Relaxed structures from a DFT study of Mn substituting for Ru at the coincidence interface of RuAl(110) with Ti-terminated TiN(111)

They can include metastable forms and reference structures, such as a clean host or a free molecule. Learned potentials proposed many of the starting structures, and made any amorphous part.

A periodic cell (Al78MnN63Ru77Ti84, net moment 3.2 μB), relaxed in r2SCAN with the first 68 atoms held:
303
Lattice="-2.9827 8.4365 0 -17.8964 -4.2182 0 0.049 0.2962 22.4024" pbc="T T T"
N -12.57 -0.913 18.349
N -15.535 -0.338 18.343
N -14.607 4.693 18.337
N -14.542 -3.151 18.364
N -17.485 -2.55 18.403
N -9.612 -1.518 18.416
N -18.515 0.248 18.357
N -7.617 0.705 18.439
N -10.617 1.309 18.4
N -13.598 1.882 18.378
N -16.556 2.457 18.387
N -19.497 3.048 18.406
N -8.658 3.514 18.415
N -11.647 4.104 18.364
N -3.623 5.074 18.389
N -6.622 5.694 18.447
N -4.571 7.875 18.431
N -4.587 0.071 18.464
N -2.596 2.283 18.455
N -5.631 2.909 18.454
N -9.627 6.313 18.472
Ti -12.896 -2.577 19.523
Ti -15.791 -1.997 19.533
Ti -11.995 2.434 19.497
Ti -0.883 2.808 19.515
Ti -14.958 3.036 19.514
Ti -12.997 5.222 19.54
Ti -4.922 6.165 19.546
Ti -7.98 -0.923 19.558
Ti -10.929 -0.317 19.562
Ti -13.887 0.222 19.587
Ti -2.849 0.608 19.623
Ti -16.855 0.752 19.596
Ti -5.904 1.201 19.615
Ti -8.972 1.828 19.593
Ti -3.946 3.429 19.582
Ti -17.883 3.623 19.553
Ti -7.011 4.033 19.61
Ti -10.038 4.619 19.611
Ti -1.94 5.539 19.564
Ti -7.95 6.827 19.589
Ti -2.895 8.449 19.572
Ru -15.34 4.634 21.64
Ru -18.453 4.808 21.649
Ru -12.335 0.42 21.672
Ru -9.36 0.365 21.673
Ru -15.378 0.53 21.69
Ru -18.414 0.641 21.697
Ru -0.652 0.641 21.748
Ru -12.19 4.625 21.726
Ru -3.452 4.836 21.716
Ru -6.486 0.363 21.788
Ru -9.165 4.659 21.817
Ru -6.302 4.822 21.774
Al -10.859 -1.746 21.929
Al -13.932 -1.593 21.899
Al -17.003 -1.483 21.92
Ru -3.638 0.549 21.852
Al -13.752 2.548 21.922
Al -10.732 2.527 21.921
Al -16.845 2.63 21.941
Al -7.798 2.546 21.99
Al -4.996 2.647 22.024
Al -2.088 2.718 21.974
Al -19.919 2.755 21.967
Al -10.791 6.669 22.092
Al -4.99 6.977 22.1
Al -7.888 6.814 22.215
Al -16.956 -3.95 1.532
Ru -15.448 -1.879 1.534
Ru -12.426 -1.936 1.525
Al -16.948 0.249 1.491
Al -13.906 0.189 1.486
Al -10.912 0.155 1.505
Ru -15.4 2.312 1.543
Al -16.916 4.436 1.492
Al -13.889 4.381 1.51
Al -2.033 4.485 1.543
Ru -9.431 -1.964 1.603
Ru -18.447 -1.841 1.585
Al -7.95 0.173 1.585
Al -2.049 0.269 1.622
Ru -12.386 2.274 1.555
Ru -9.417 2.28 1.601
Ru -6.463 2.313 1.645
Ru -18.429 2.364 1.559
Ru -3.512 2.356 1.633
Al -10.89 4.367 1.605
Al -4.968 4.454 1.621
Ru -3.51 6.6 1.639
Al -5.017 0.22 1.678
Al -7.905 4.405 1.664
Ru -9.44 6.494 1.734
Ru -6.462 6.567 1.74
Ru -18.424 0.227 3.644
Ru -15.447 0.21 3.574
Ru -12.422 0.196 3.609
Ru -9.422 0.195 3.643
Ru -18.407 4.442 3.63
Ru -15.412 4.423 3.626
Al -16.929 -1.893 3.677
Al -13.921 -1.903 3.65
Al -10.941 -1.913 3.692
Ru -6.478 0.204 3.747
Ru -0.517 0.23 3.691
Al -19.896 2.338 3.723
Al -16.922 2.331 3.663
Al -13.916 2.308 3.668
Al -10.934 2.307 3.715
Al -2.013 2.332 3.741
Ru -12.436 4.402 3.676
Ru -9.444 4.412 3.734
Ru -3.49 4.447 3.71
Ru -3.497 0.224 3.755
Al -7.951 2.319 3.763
Al -4.983 2.326 3.78
Ru -6.455 4.435 3.751
Al -10.955 6.516 3.78
Al -7.961 6.537 3.839
Al -4.967 6.551 3.809
Al -13.997 0.207 5.593
Al -10.872 0.22 5.648
Al -16.92 0.201 5.703
Al -16.905 4.435 5.732
Ru -18.399 -1.918 5.818
Ru -15.422 -1.914 5.753
Ru -9.458 -1.889 5.837
Ru -12.428 -1.822 5.83
Al -7.974 0.224 5.831
Al -1.987 0.203 5.836
Ru -18.404 2.304 5.804
Ru -15.437 2.324 5.762
Ru -9.454 2.342 5.846
Al -19.885 4.417 5.766
Al -13.935 4.434 5.763
Al -10.972 4.426 5.809
Al -7.969 4.44 5.849
Al -1.994 4.413 5.793
Al -4.986 0.214 5.872
Ru -12.45 2.253 5.855
Ru -6.473 2.328 5.894
Ru -3.486 2.309 5.88
Al -4.971 4.425 5.854
Ru -6.465 6.54 5.906
Ru -3.472 6.524 5.867
Ru -9.471 6.551 5.901
Mn -12.443 0.246 7.69
Al -13.95 -1.961 7.838
Ru -15.358 0.189 7.77
Al -16.857 -1.951 7.886
Al -10.904 -1.93 7.92
Ru -18.37 0.149 7.876
Ru -0.465 0.153 7.925
Ru -9.566 0.269 7.904
Al -16.919 2.29 7.888
Al -14.03 2.401 7.869
Al -10.952 2.436 7.93
Ru -18.395 4.375 7.876
Ru -12.466 4.449 7.929
Ru -15.44 4.455 7.878
Ru -6.499 0.249 7.99
Ru -3.461 0.196 7.982
Al -19.865 2.253 7.97
Al -4.977 2.312 8.025
Al -1.95 2.266 7.979
Al -8.01 2.364 8.005
Ru -6.492 4.44 7.969
Ru -3.465 4.383 7.954
Ru -9.491 4.5 7.955
Al -4.955 6.503 8.007
Al -10.994 6.598 8.005
Al -7.975 6.575 8.021
Al -13.976 0.241 9.735
Al -16.837 0.077 9.805
Al -11.028 0.393 9.873
Al -19.757 4.323 9.943
Al -1.919 4.289 9.946
Al -16.861 4.395 9.889
Al -14.047 4.501 9.94
Al -1.85 0.095 9.997
Al -4.928 0.205 10.017
Al -8.026 0.351 9.975
Al -5.004 4.413 9.974
Al -11.098 4.525 9.999
Al -8.082 4.506 9.993
Ru -15.222 -1.942 10.064
Ru -12.388 -1.712 10.068
Ru -15.533 2.241 10.136
Ru -12.659 2.361 10.079
Ru -18.2 -2.025 10.163
Ru -9.51 -1.768 10.249
Ru -18.388 2.204 10.194
Ru -9.643 2.434 10.188
Ru -3.428 6.4 10.219
Ru -6.462 6.52 10.226
Ru -9.509 6.635 10.242
Ru -3.388 2.24 10.267
Ru -6.51 2.403 10.271
Ti -12.937 -2.584 12.274
Ti -16.003 -1.991 12.297
Ti -13.882 0.23 12.337
Ti -11.795 2.436 12.3
Ti -1.043 2.824 12.341
Ti -14.824 3.025 12.31
Ti -17.888 3.627 12.332
Ti -12.856 5.228 12.331
Ti -1.999 5.735 12.347
Ti -4.982 6.303 12.319
Ti -7.949 6.833 12.329
Ti -7.917 -1.065 12.354
Ti -10.861 -0.459 12.375
Ti -3.063 0.615 12.382
Ti -16.915 0.889 12.365
Ti -5.955 1.198 12.392
Ti -8.836 1.831 12.38
Ti -3.952 3.432 12.361
Ti -6.879 4.02 12.402
Ti -9.841 4.621 12.42
Ti -3.059 8.465 12.402
N -14.259 -1.458 13.445
N -12.205 0.743 13.446
N -11.235 -2.089 13.473
N -17.264 -0.82 13.483
N -9.236 0.136 13.504
N -1.369 1.169 13.512
N -15.213 1.36 13.468
N -18.212 1.98 13.523
N -10.188 2.95 13.55
N -13.176 3.539 13.496
N -2.338 4.008 13.507
N -16.202 4.151 13.456
N -5.28 4.597 13.527
N -19.239 4.772 13.458
N -8.237 5.173 13.538
N -11.214 5.746 13.519
N -6.282 -0.468 13.566
N -4.31 1.77 13.551
N -7.228 2.363 13.578
N -3.321 6.807 13.558
N -6.302 7.393 13.573
Ti -14.584 -3.134 14.64
Ti -17.563 -2.522 14.687
Ti -9.569 -1.545 14.704
Ti -12.571 -0.935 14.672
Ti -15.571 -0.322 14.668
Ti -18.566 0.3 14.699
Ti -7.613 0.676 14.744
Ti -10.568 1.276 14.694
Ti -13.538 1.862 14.658
Ti -2.642 2.296 14.721
Ti -16.531 2.489 14.676
Ti -19.522 3.115 14.706
Ti -11.562 4.091 14.726
Ti -14.566 4.702 14.676
Ti -3.639 5.134 14.716
Ti -6.614 5.71 14.725
Ti -9.573 6.296 14.734
Ti -4.631 7.931 14.748
Ti -4.641 0.085 14.771
Ti -5.605 2.893 14.76
Ti -8.57 3.498 14.766
N -12.905 -2.606 15.906
N -15.881 -2.005 15.921
N -10.92 -0.392 15.936
N -13.901 0.205 15.909
N -16.879 0.807 15.926
N -11.911 2.414 15.935
N -14.893 3.012 15.914
N -17.872 3.625 15.93
N -12.908 5.234 15.937
N -7.931 -0.99 15.982
N -2.97 0.624 15.993
N -5.947 1.225 16.008
N -8.927 1.821 15.98
N -0.976 2.823 15.954
N -3.963 3.431 15.983
N -6.942 4.042 16
N -9.924 4.641 15.981
N -1.969 5.637 15.956
N -4.956 6.249 15.988
N -7.933 6.849 16.006
N -2.963 8.451 15.96
Ti -14.212 -1.466 17.144
Ti -13.266 3.557 17.149
Ti -11.24 -2.057 17.172
Ti -17.205 -0.876 17.167
Ti -6.281 -0.45 17.241
Ti -9.28 0.164 17.216
Ti -12.26 0.759 17.183
Ti -1.29 1.14 17.228
Ti -15.221 1.345 17.19
Ti -18.197 1.921 17.198
Ti -7.27 2.356 17.242
Ti -10.271 2.962 17.19
Ti -2.312 3.941 17.207
Ti -16.231 4.162 17.154
Ti -5.303 4.565 17.237
Ti -19.193 4.759 17.193
Ti -11.268 5.78 17.224
Ti -3.269 6.755 17.213
Ti -6.264 7.377 17.246
Ti -4.267 1.754 17.272
Ti -8.295 5.193 17.259

A periodic cell (Al78MnN63Ru77Ti84, net moment 2.9 μB), relaxed in r2SCAN with the first 68 atoms held:
303
Lattice="-2.9827 8.4365 0 -17.8964 -4.2182 0 0.049 0.2962 22.4024" pbc="T T T"
N -12.57 -0.913 18.349
N -15.535 -0.338 18.343
N -14.607 4.693 18.337
N -14.542 -3.151 18.364
N -17.485 -2.55 18.403
N -9.612 -1.518 18.416
N -18.515 0.248 18.357
N -7.617 0.705 18.439
N -10.617 1.309 18.4
N -13.598 1.882 18.378
N -16.556 2.457 18.387
N -19.497 3.048 18.406
N -8.658 3.514 18.415
N -11.647 4.104 18.364
N -3.623 5.074 18.389
N -6.622 5.694 18.447
N -4.571 7.875 18.431
N -4.587 0.071 18.464
N -2.596 2.283 18.455
N -5.631 2.909 18.454
N -9.627 6.313 18.472
Ti -12.896 -2.577 19.523
Ti -15.791 -1.997 19.533
Ti -11.995 2.434 19.497
Ti -0.883 2.808 19.515
Ti -14.958 3.036 19.514
Ti -12.997 5.222 19.54
Ti -4.922 6.165 19.546
Ti -7.98 -0.923 19.558
Ti -10.929 -0.317 19.562
Ti -13.887 0.222 19.587
Ti -2.849 0.608 19.623
Ti -16.855 0.752 19.596
Ti -5.904 1.201 19.615
Ti -8.972 1.828 19.593
Ti -3.946 3.429 19.582
Ti -17.883 3.623 19.553
Ti -7.011 4.033 19.61
Ti -10.038 4.619 19.611
Ti -1.94 5.539 19.564
Ti -7.95 6.827 19.589
Ti -2.895 8.449 19.572
Ru -15.34 4.634 21.64
Ru -18.453 4.808 21.649
Ru -12.335 0.42 21.672
Ru -9.36 0.365 21.673
Ru -15.378 0.53 21.69
Ru -18.414 0.641 21.697
Ru -0.652 0.641 21.748
Ru -12.19 4.625 21.726
Ru -3.452 4.836 21.716
Ru -6.486 0.363 21.788
Ru -9.165 4.659 21.817
Ru -6.302 4.822 21.774
Al -10.859 -1.746 21.929
Al -13.932 -1.593 21.899
Al -17.003 -1.483 21.92
Ru -3.638 0.549 21.852
Al -13.752 2.548 21.922
Al -10.732 2.527 21.921
Al -16.845 2.63 21.941
Al -7.798 2.546 21.99
Al -4.996 2.647 22.024
Al -2.088 2.718 21.974
Al -19.919 2.755 21.967
Al -10.791 6.669 22.092
Al -4.99 6.977 22.1
Al -7.888 6.814 22.215
Al -16.954 -3.955 1.533
Ru -15.446 -1.882 1.53
Ru -12.425 -1.939 1.526
Al -16.937 0.243 1.506
Al -13.909 0.185 1.491
Al -10.91 0.153 1.507
Ru -15.399 2.305 1.541
Al -16.919 4.432 1.487
Al -13.89 4.377 1.504
Al -2.032 4.481 1.543
Ru -9.43 -1.966 1.601
Ru -18.444 -1.845 1.583
Al -7.958 0.172 1.601
Al -2.046 0.266 1.624
Ru -12.386 2.269 1.555
Ru -9.418 2.275 1.595
Ru -6.464 2.309 1.642
Ru -18.427 2.359 1.56
Ru -3.511 2.352 1.628
Al -10.887 4.363 1.597
Al -4.967 4.45 1.623
Ru -3.509 6.597 1.637
Al -5.018 0.216 1.676
Al -7.903 4.403 1.662
Ru -9.442 6.49 1.733
Ru -6.461 6.562 1.738
Al -13.926 -1.911 3.643
Ru -18.421 0.217 3.646
Ru -15.423 0.203 3.605
Ru -12.422 0.188 3.614
Ru -18.404 4.43 3.631
Ru -15.417 4.411 3.618
Al -16.913 -1.898 3.666
Al -10.94 -1.923 3.681
Ru -9.447 0.185 3.671
Ru -6.478 0.197 3.745
Ru -0.51 0.223 3.693
Al -19.895 2.328 3.724
Al -16.919 2.314 3.659
Al -13.919 2.301 3.657
Al -10.927 2.298 3.704
Al -7.965 2.306 3.746
Al -2.011 2.324 3.731
Ru -12.431 4.398 3.664
Ru -9.445 4.408 3.73
Ru -3.487 4.44 3.708
Ru -3.496 0.215 3.751
Al -4.981 2.32 3.767
Ru -6.458 4.427 3.751
Al -10.957 6.517 3.777
Al -7.959 6.531 3.836
Al -4.966 6.544 3.81
Al -16.92 0.186 5.704
Al -13.933 0.199 5.676
Al -10.935 0.213 5.73
Al -16.909 4.409 5.734
Al -13.936 4.423 5.747
Ru -18.378 -1.934 5.792
Ru -15.411 -1.925 5.758
Ru -12.43 -1.904 5.765
Ru -9.466 -1.895 5.835
Al -7.973 0.212 5.824
Al -1.99 0.192 5.839
Ru -18.398 2.285 5.804
Ru -15.431 2.304 5.759
Ru -12.448 2.323 5.777
Ru -9.46 2.332 5.842
Al -19.873 4.399 5.773
Al -10.962 4.432 5.805
Al -1.997 4.397 5.801
Al -4.978 0.208 5.875
Ru -6.495 2.322 5.86
Ru -3.486 2.3 5.857
Al -7.977 4.438 5.852
Al -4.968 4.415 5.855
Ru -9.471 6.545 5.895
Ru -6.466 6.535 5.906
Ru -3.469 6.51 5.869
Al -13.892 -1.924 7.836
Ru -15.43 0.162 7.778
Ru -12.449 0.24 7.775
Al -13.987 2.325 7.849
Al -16.867 -1.977 7.891
Al -10.948 -1.875 7.908
Ru -18.37 0.136 7.879
Ru -0.462 0.13 7.924
Ru -9.477 0.264 7.906
Al -16.915 2.283 7.891
Al -5.027 2.308 7.931
Al -1.908 2.259 7.887
Al -11.004 2.37 7.909
Ru -18.376 4.376 7.883
Ru -15.422 4.424 7.865
Ru -12.476 4.455 7.908
Ru -6.492 0.232 7.979
Ru -3.454 0.233 8.034
Al -19.858 2.24 7.966
Al -7.994 2.357 8.002
Ru -3.47 4.334 7.994
Ru -6.497 4.439 7.965
Ru -9.504 4.463 7.959
Al -4.957 6.491 8.001
Al -10.984 6.576 7.998
Al -7.979 6.559 8.014
Al -13.952 0.207 9.699
Al -16.854 0.041 9.83
Al -11.048 0.358 9.814
Al -19.761 4.312 9.938
Al -16.832 4.389 9.892
Al -14.034 4.483 9.921
Al -1.809 0.014 10.014
Al -4.999 0.146 10.022
Al -7.994 0.343 9.981
Al -1.867 4.318 9.955
Al -5.049 4.445 9.986
Al -11.116 4.491 9.991
Al -8.074 4.472 9.991
Ru -15.233 -1.961 10.063
Ru -12.373 -1.773 10.12
Ru -15.53 2.203 10.146
Mn -3.415 2.214 10.082
Ru -12.671 2.364 10.095
Ru -18.281 -2.057 10.16
Ru -9.497 -1.767 10.24
Ru -18.369 2.22 10.193
Ru -9.643 2.399 10.181
Ru -3.415 6.35 10.221
Ru -6.473 6.529 10.225
Ru -9.519 6.582 10.242
Ru -6.428 2.384 10.253
Ti -12.954 -2.579 12.302
Ti -16.001 -1.985 12.298
Ti -13.887 0.235 12.323
Ti -11.799 2.437 12.304
Ti -14.826 3.025 12.304
Ti -17.897 3.636 12.336
Ti -12.867 5.229 12.319
Ti -4.982 6.307 12.323
Ti -7.954 6.831 12.332
Ti -7.925 -1.066 12.352
Ti -10.873 -0.454 12.356
Ti -3.05 0.61 12.396
Ti -16.913 0.902 12.372
Ti -5.955 1.199 12.394
Ti -8.841 1.835 12.374
Ti -1.044 2.842 12.358
Ti -3.954 3.469 12.395
Ti -6.874 4.028 12.407
Ti -9.844 4.623 12.411
Ti -1.999 5.736 12.351
Ti -3.06 8.469 12.401
N -12.211 0.744 13.442
N -16.263 -3.659 13.462
N -11.238 -2.083 13.474
N -14.27 -1.447 13.451
N -17.264 -0.814 13.485
N -9.241 0.138 13.496
N -1.363 1.175 13.518
N -15.214 1.366 13.47
N -4.31 1.776 13.537
N -18.215 1.987 13.528
N -10.188 2.952 13.548
N -13.179 3.542 13.497
N -2.331 4.016 13.523
N -16.207 4.15 13.46
N -5.281 4.604 13.529
N -8.235 5.172 13.536
N -11.219 5.746 13.514
N -6.283 -0.468 13.564
N -7.23 2.366 13.575
N -3.321 6.812 13.56
N -6.302 7.398 13.568
Ti -14.588 -3.132 14.644
Ti -17.563 -2.519 14.691
Ti -9.573 -1.544 14.7
Ti -12.573 -0.929 14.673
Ti -15.571 -0.316 14.671
Ti -18.573 0.303 14.702
Ti -7.614 0.677 14.742
Ti -10.568 1.276 14.69
Ti -13.542 1.864 14.656
Ti -2.647 2.3 14.724
Ti -16.533 2.496 14.679
Ti -19.524 3.119 14.711
Ti -11.564 4.094 14.723
Ti -14.566 4.702 14.672
Ti -3.637 5.132 14.714
Ti -6.612 5.715 14.73
Ti -9.575 6.297 14.731
Ti -4.633 7.935 14.749
Ti -4.635 0.094 14.767
Ti -5.599 2.891 14.753
Ti -8.571 3.501 14.764
N -12.905 -2.604 15.907
N -15.884 -2.002 15.923
N -10.921 -0.39 15.933
N -13.902 0.208 15.91
N -16.88 0.809 15.929
N -11.911 2.415 15.933
N -14.893 3.015 15.916
N -17.874 3.627 15.933
N -12.909 5.236 15.935
N -7.933 -0.989 15.979
N -2.972 0.626 15.994
N -5.948 1.226 16.007
N -8.927 1.821 15.977
N -0.978 2.824 15.956
N -3.963 3.432 15.984
N -6.941 4.043 15.999
N -9.924 4.643 15.98
N -1.969 5.642 15.962
N -4.956 6.251 15.99
N -7.933 6.851 16.004
N -2.964 8.453 15.962
Ti -14.214 -1.465 17.144
Ti -13.265 3.558 17.149
Ti -11.24 -2.056 17.171
Ti -17.205 -0.874 17.169
Ti -6.281 -0.45 17.239
Ti -9.28 0.164 17.214
Ti -12.26 0.76 17.182
Ti -1.291 1.141 17.228
Ti -15.221 1.346 17.19
Ti -18.195 1.923 17.201
Ti -7.271 2.357 17.241
Ti -10.271 2.962 17.189
Ti -2.312 3.943 17.211
Ti -16.23 4.163 17.155
Ti -5.303 4.566 17.238
Ti -19.192 4.76 17.195
Ti -11.268 5.781 17.222
Ti -3.27 6.756 17.216
Ti -6.266 7.379 17.247
Ti -4.269 1.755 17.273
Ti -8.296 5.194 17.26

A periodic cell (Al78MnN63Ru77Ti84, net moment 3.1 μB), relaxed in r2SCAN with the first 68 atoms held:
303
Lattice="-2.9827 8.4365 0 -17.8964 -4.2182 0 0.049 0.2962 22.4024" pbc="T T T"
N -12.57 -0.913 18.349
N -15.535 -0.338 18.343
N -14.607 4.693 18.337
N -14.542 -3.151 18.364
N -17.485 -2.55 18.403
N -9.612 -1.518 18.416
N -18.515 0.248 18.357
N -7.617 0.705 18.439
N -10.617 1.309 18.4
N -13.598 1.882 18.378
N -16.556 2.457 18.387
N -19.497 3.048 18.406
N -8.658 3.514 18.415
N -11.647 4.104 18.364
N -3.623 5.074 18.389
N -6.622 5.694 18.447
N -4.571 7.875 18.431
N -4.587 0.071 18.464
N -2.596 2.283 18.455
N -5.631 2.909 18.454
N -9.627 6.313 18.472
Ti -12.896 -2.577 19.523
Ti -15.791 -1.997 19.533
Ti -11.995 2.434 19.497
Ti -0.883 2.808 19.515
Ti -14.958 3.036 19.514
Ti -12.997 5.222 19.54
Ti -4.922 6.165 19.546
Ti -7.98 -0.923 19.558
Ti -10.929 -0.317 19.562
Ti -13.887 0.222 19.587
Ti -2.849 0.608 19.623
Ti -16.855 0.752 19.596
Ti -5.904 1.201 19.615
Ti -8.972 1.828 19.593
Ti -3.946 3.429 19.582
Ti -17.883 3.623 19.553
Ti -7.011 4.033 19.61
Ti -10.038 4.619 19.611
Ti -1.94 5.539 19.564
Ti -7.95 6.827 19.589
Ti -2.895 8.449 19.572
Ru -15.34 4.634 21.64
Ru -18.453 4.808 21.649
Ru -12.335 0.42 21.672
Ru -9.36 0.365 21.673
Ru -15.378 0.53 21.69
Ru -18.414 0.641 21.697
Ru -0.652 0.641 21.748
Ru -12.19 4.625 21.726
Ru -3.452 4.836 21.716
Ru -6.486 0.363 21.788
Ru -9.165 4.659 21.817
Ru -6.302 4.822 21.774
Al -10.859 -1.746 21.929
Al -13.932 -1.593 21.899
Al -17.003 -1.483 21.92
Ru -3.638 0.549 21.852
Al -13.752 2.548 21.922
Al -10.732 2.527 21.921
Al -16.845 2.63 21.941
Al -7.798 2.546 21.99
Al -4.996 2.647 22.024
Al -2.088 2.718 21.974
Al -19.919 2.755 21.967
Al -10.791 6.669 22.092
Al -4.99 6.977 22.1
Al -7.888 6.814 22.215
Al -16.953 -3.953 1.533
Ru -15.446 -1.881 1.531
Ru -12.422 -1.936 1.524
Al -16.933 0.244 1.507
Al -13.907 0.186 1.493
Al -10.905 0.155 1.508
Ru -15.396 2.306 1.537
Al -16.916 4.434 1.486
Al -13.885 4.379 1.501
Al -2.03 4.483 1.544
Ru -9.427 -1.963 1.601
Ru -18.442 -1.842 1.585
Al -7.954 0.174 1.602
Al -2.043 0.267 1.624
Ru -12.38 2.27 1.55
Ru -9.412 2.277 1.599
Ru -6.46 2.311 1.645
Ru -18.424 2.36 1.554
Ru -3.509 2.354 1.633
Al -10.88 4.365 1.597
Al -4.965 4.452 1.624
Ru -3.508 6.598 1.634
Al -5.014 0.218 1.677
Al -7.9 4.404 1.663
Ru -9.438 6.493 1.734
Ru -6.461 6.565 1.736
Al -13.919 -1.907 3.642
Ru -18.416 0.219 3.646
Ru -15.419 0.205 3.607
Ru -12.413 0.19 3.613
Al -16.914 2.319 3.646
Al -13.902 2.302 3.641
Ru -18.401 4.438 3.627
Ru -15.408 4.416 3.612
Al -16.917 -1.893 3.679
Al -10.931 -1.917 3.68
Ru -9.438 0.192 3.674
Ru -6.471 0.203 3.748
Ru -0.507 0.23 3.693
Al -19.891 2.335 3.708
Al -10.92 2.303 3.703
Al -2.006 2.329 3.742
Ru -12.422 4.405 3.661
Ru -9.436 4.412 3.734
Ru -3.481 4.442 3.712
Ru -3.491 0.223 3.754
Al -7.95 2.311 3.761
Al -4.975 2.325 3.781
Ru -6.453 4.429 3.753
Al -10.949 6.523 3.777
Al -7.952 6.536 3.837
Al -4.969 6.549 3.795
Al -16.92 0.194 5.714
Al -13.921 0.2 5.677
Al -10.926 0.22 5.734
Ru -15.405 2.311 5.725
Al -16.899 4.415 5.726
Al -13.922 4.433 5.743
Ru -18.387 -1.92 5.822
Ru -15.403 -1.919 5.757
Ru -12.418 -1.899 5.761
Ru -9.452 -1.886 5.834
Al -7.962 0.222 5.829
Al -1.978 0.203 5.838
Ru -18.394 2.301 5.776
Ru -12.437 2.329 5.772
Ru -9.451 2.34 5.846
Al -19.871 4.412 5.775
Al -10.954 4.438 5.804
Al -1.977 4.409 5.804
Ru -3.477 6.519 5.838
Al -4.971 0.214 5.872
Ru -6.469 2.326 5.893
Ru -3.475 2.308 5.883
Al -7.962 4.439 5.858
Al -4.966 4.418 5.855
Ru -6.456 6.537 5.905
Ru -9.461 6.55 5.897
Al -13.877 -1.917 7.826
Ru -15.416 0.166 7.777
Ru -12.438 0.249 7.781
Al -16.863 2.292 7.786
Al -13.983 2.328 7.836
Al -16.853 -1.971 7.885
Al -10.934 -1.863 7.903
Ru -18.364 0.187 7.935
Ru -0.451 0.151 7.931
Ru -9.465 0.273 7.91
Al -19.884 2.266 7.877
Al -11.001 2.377 7.91
Ru -18.361 4.357 7.901
Ru -15.409 4.431 7.857
Ru -12.466 4.461 7.907
Ru -6.474 0.242 7.984
Ru -3.446 0.185 7.986
Al -4.965 2.309 8.02
Al -1.937 2.266 7.979
Al -7.99 2.368 8.008
Ru -6.477 4.441 7.976
Ru -3.452 4.384 7.956
Ru -9.497 4.472 7.958
Al -4.931 6.499 8.002
Al -10.972 6.587 8
Al -7.968 6.556 8.017
Al -13.946 0.211 9.699
Al -16.765 -0.034 9.842
Al -11.04 0.377 9.818
Al -19.763 4.353 9.949
Al -16.78 4.425 9.896
Al -14.019 4.499 9.916
Al -1.827 0.078 10.005
Al -4.929 0.184 10.015
Al -7.985 0.358 9.984
Mn -18.318 2.158 10.042
Al -1.959 4.227 9.976
Al -4.97 4.419 9.974
Al -11.11 4.51 9.991
Al -8.079 4.493 9.989
Ru -15.186 -1.991 10.066
Ru -12.345 -1.758 10.123
Ru -15.646 2.202 10.132
Ru -12.709 2.371 10.101
Ru -18.213 -2.024 10.172
Ru -9.479 -1.754 10.239
Ru -9.656 2.417 10.186
Ru -3.311 6.394 10.217
Ru -6.432 6.51 10.222
Ru -9.491 6.617 10.239
Ru -3.407 2.202 10.269
Ru -6.491 2.415 10.272
Ti -12.954 -2.571 12.305
Ti -16.01 -1.983 12.293
Ti -13.893 0.233 12.323
Ti -11.807 2.438 12.299
Ti -14.839 3.026 12.299
Ti -17.892 3.654 12.349
Ti -12.872 5.228 12.319
Ti -4.982 6.306 12.322
Ti -7.95 6.829 12.329
Ti -7.926 -1.066 12.35
Ti -10.876 -0.453 12.356
Ti -3.059 0.614 12.381
Ti -16.928 0.888 12.375
Ti -5.954 1.194 12.391
Ti -8.84 1.833 12.373
Ti -1.043 2.833 12.36
Ti -3.959 3.425 12.364
Ti -6.876 4.018 12.398
Ti -9.846 4.621 12.414
Ti -2.017 5.725 12.387
Ti -3.057 8.473 12.411
N -12.213 0.745 13.44
N -16.262 -3.653 13.468
N -11.24 -2.082 13.476
N -14.271 -1.445 13.453
N -17.264 -0.817 13.494
N -9.242 0.136 13.496
N -1.372 1.171 13.522
N -15.225 1.364 13.465
N -18.218 1.989 13.515
N -10.193 2.952 13.546
N -13.188 3.543 13.493
N -2.348 4.01 13.519
N -16.213 4.153 13.455
N -5.283 4.598 13.529
N -8.24 5.171 13.535
N -11.223 5.745 13.512
N -6.284 -0.471 13.563
N -4.312 1.767 13.554
N -7.23 2.361 13.574
N -3.321 6.806 13.563
N -6.3 7.389 13.572
Ti -14.587 -3.129 14.648
Ti -17.561 -2.52 14.692
Ti -9.575 -1.544 14.699
Ti -12.574 -0.927 14.676
Ti -15.571 -0.317 14.673
Ti -18.568 0.311 14.707
Ti -7.614 0.675 14.741
Ti -10.57 1.276 14.689
Ti -13.544 1.865 14.653
Ti -2.646 2.297 14.726
Ti -16.544 2.494 14.674
Ti -19.524 3.116 14.709
Ti -11.569 4.094 14.722
Ti -14.574 4.701 14.672
Ti -3.65 5.13 14.727
Ti -6.619 5.707 14.725
Ti -9.578 6.295 14.731
Ti -4.642 0.083 14.77
Ti -5.61 2.892 14.76
Ti -8.574 3.498 14.763
Ti -4.632 7.93 14.752
N -12.907 -2.603 15.908
N -15.884 -2.001 15.924
N -10.921 -0.39 15.933
N -13.903 0.209 15.91
N -16.881 0.81 15.93
N -11.914 2.415 15.931
N -14.897 3.014 15.913
N -17.874 3.627 15.932
N -12.912 5.235 15.934
N -7.934 -0.991 15.979
N -2.972 0.623 15.994
N -5.95 1.223 16.006
N -8.929 1.82 15.977
N -0.978 2.825 15.957
N -3.966 3.429 15.985
N -6.945 4.041 15.999
N -9.928 4.641 15.979
N -1.972 5.639 15.962
N -4.96 6.249 15.99
N -7.936 6.848 16.004
N -2.965 8.452 15.963
Ti -14.213 -1.465 17.146
Ti -13.266 3.558 17.149
Ti -11.241 -2.057 17.17
Ti -17.207 -0.874 17.17
Ti -6.283 -0.451 17.24
Ti -9.282 0.164 17.213
Ti -12.262 0.76 17.182
Ti -1.291 1.14 17.23
Ti -15.223 1.347 17.188
Ti -18.197 1.922 17.201
Ti -7.272 2.355 17.24
Ti -10.274 2.962 17.189
Ti -2.313 3.941 17.21
Ti -16.23 4.163 17.157
Ti -5.305 4.564 17.238
Ti -19.194 4.76 17.195
Ti -11.268 5.78 17.223
Ti -3.269 6.755 17.216
Ti -6.266 7.377 17.247
Ti -4.269 1.754 17.272
Ti -8.297 5.193 17.258
